Relaxed structures: SrAuSn2

Superlattices of SrAuSn2 and SrAuPb2 were built with (001) interfaces. Each has n planes of Sn and then n of Pb, and n was varied. Each stands free: its atoms and lattice relaxed, so the two kinds of layer share one in-plane lattice. The two pure crystals are given unstrained, in the same structure.

SrAuSn2 (Cmcm), relaxed in N12 (VASP):
{"group": "Cmcm", "cell": {"a": 4.554, "b": 20.383, "c": 4.664}, "sites": [["Au", "4c", 0, 0.3317, 0.75], ["Sn", "4c", 0, 0.2512, 0.25], ["Sn", "4c", 0, 0.462, 0.75], ["Sr", "4c", 0, 0.1088, 0.75]]}

SrAuSnPb (Amm2), 1 + 1 superlattice, unstable to distortion according to a learned potential, relaxed in PBEsol (VASP):
{"group": "Amm2", "cell": {"a": 4.813, "b": 4.625, "c": 20.345}, "sites": [["Au", "2a", 0, 0, 0.3302], ["Au", "2b", 0.5, 0, 0.6719], ["Pb", "2b", 0.5, 0, 0.2529], ["Pb", "2b", 0.5, 0, 0.5376], ["Sn", "2a", 0, 0, 0.4599], ["Sn", "2a", 0, 0, 0.7474], ["Sr", "2a", 0, 0, 0.1088], ["Sr", "2b", 0.5, 0, 0.8913]]}

SrAuSnPb (Amm2), 1 + 1 superlattice, unstable to distortion according to a learned potential, relaxed in N12 (VASP) (doubtful: it relaxed to a cell whose proportions differ from the given one's by over 8%):
{"group": "Amm2", "cell": {"a": 4.874, "b": 4.489, "c": 20.906}, "sites": [["Au", "2a", 0, 0, 0.3326], ["Au", "2b", 0.5, 0, 0.6656], ["Pb", "2a", 0, 0, 0.4645], ["Pb", "2a", 0, 0, 0.7459], ["Sn", "2b", 0.5, 0, 0.2536], ["Sn", "2b", 0.5, 0, 0.5387], ["Sr", "2a", 0, 0, 0.1097], ["Sr", "2b", 0.5, 0, 0.8894]]}

SrAuSnPb (C2/m), 2 + 2 superlattice, unstable to distortion according to a learned potential, relaxed in PBEsol (VASP):
{"group": "C2/m", "cell": {"a": 20.377, "b": 4.678, "c": 9.524, "beta": 90.32}, "sites": [["Au", "4i", 0.1699, 0.5, 0.8866], ["Au", "4i", 0.1726, 0.5, 0.3566], ["Pb", "4i", 0.0392, 0.5, 0.3717], ["Pb", "4i", 0.2453, 0.5, 0.6249], ["Sn", "4i", 0.0394, 0.5, 0.8794], ["Sn", "4i", 0.2472, 0, 0.8778], ["Sr", "4i", 0.1073, 0, 0.6307], ["Sr", "4i", 0.1085, 0, 0.1221]]}

SrAuSnPb (C2/m), 2 + 2 superlattice, unstable to distortion according to a learned potential, relaxed in N12 (VASP):
{"group": "C2/m", "cell": {"a": 20.907, "b": 4.526, "c": 9.695, "beta": 90.32}, "sites": [["Au", "4i", 0.1656, 0.5, 0.8874], ["Au", "4i", 0.1681, 0.5, 0.3565], ["Pb", "4i", 0.0372, 0.5, 0.3702], ["Pb", "4i", 0.2443, 0.5, 0.6264], ["Sn", "4i", 0.0375, 0.5, 0.881], ["Sn", "4i", 0.2494, 0, 0.8782], ["Sr", "4i", 0.1092, 0, 0.6332], ["Sr", "4i", 0.1103, 0, 0.1197]]}

SrAuPb2 (Cmcm), unstable to distortion according to a learned potential, relaxed in PBEsol (VASP):
{"group": "Cmcm", "cell": {"a": 4.649, "b": 20.855, "c": 4.879}, "sites": [["Au", "4c", 0, 0.3302, 0.75], ["Pb", "4c", 0, 0.2527, 0.25], ["Pb", "4c", 0, 0.4608, 0.75], ["Sr", "4c", 0, 0.1095, 0.75]]}
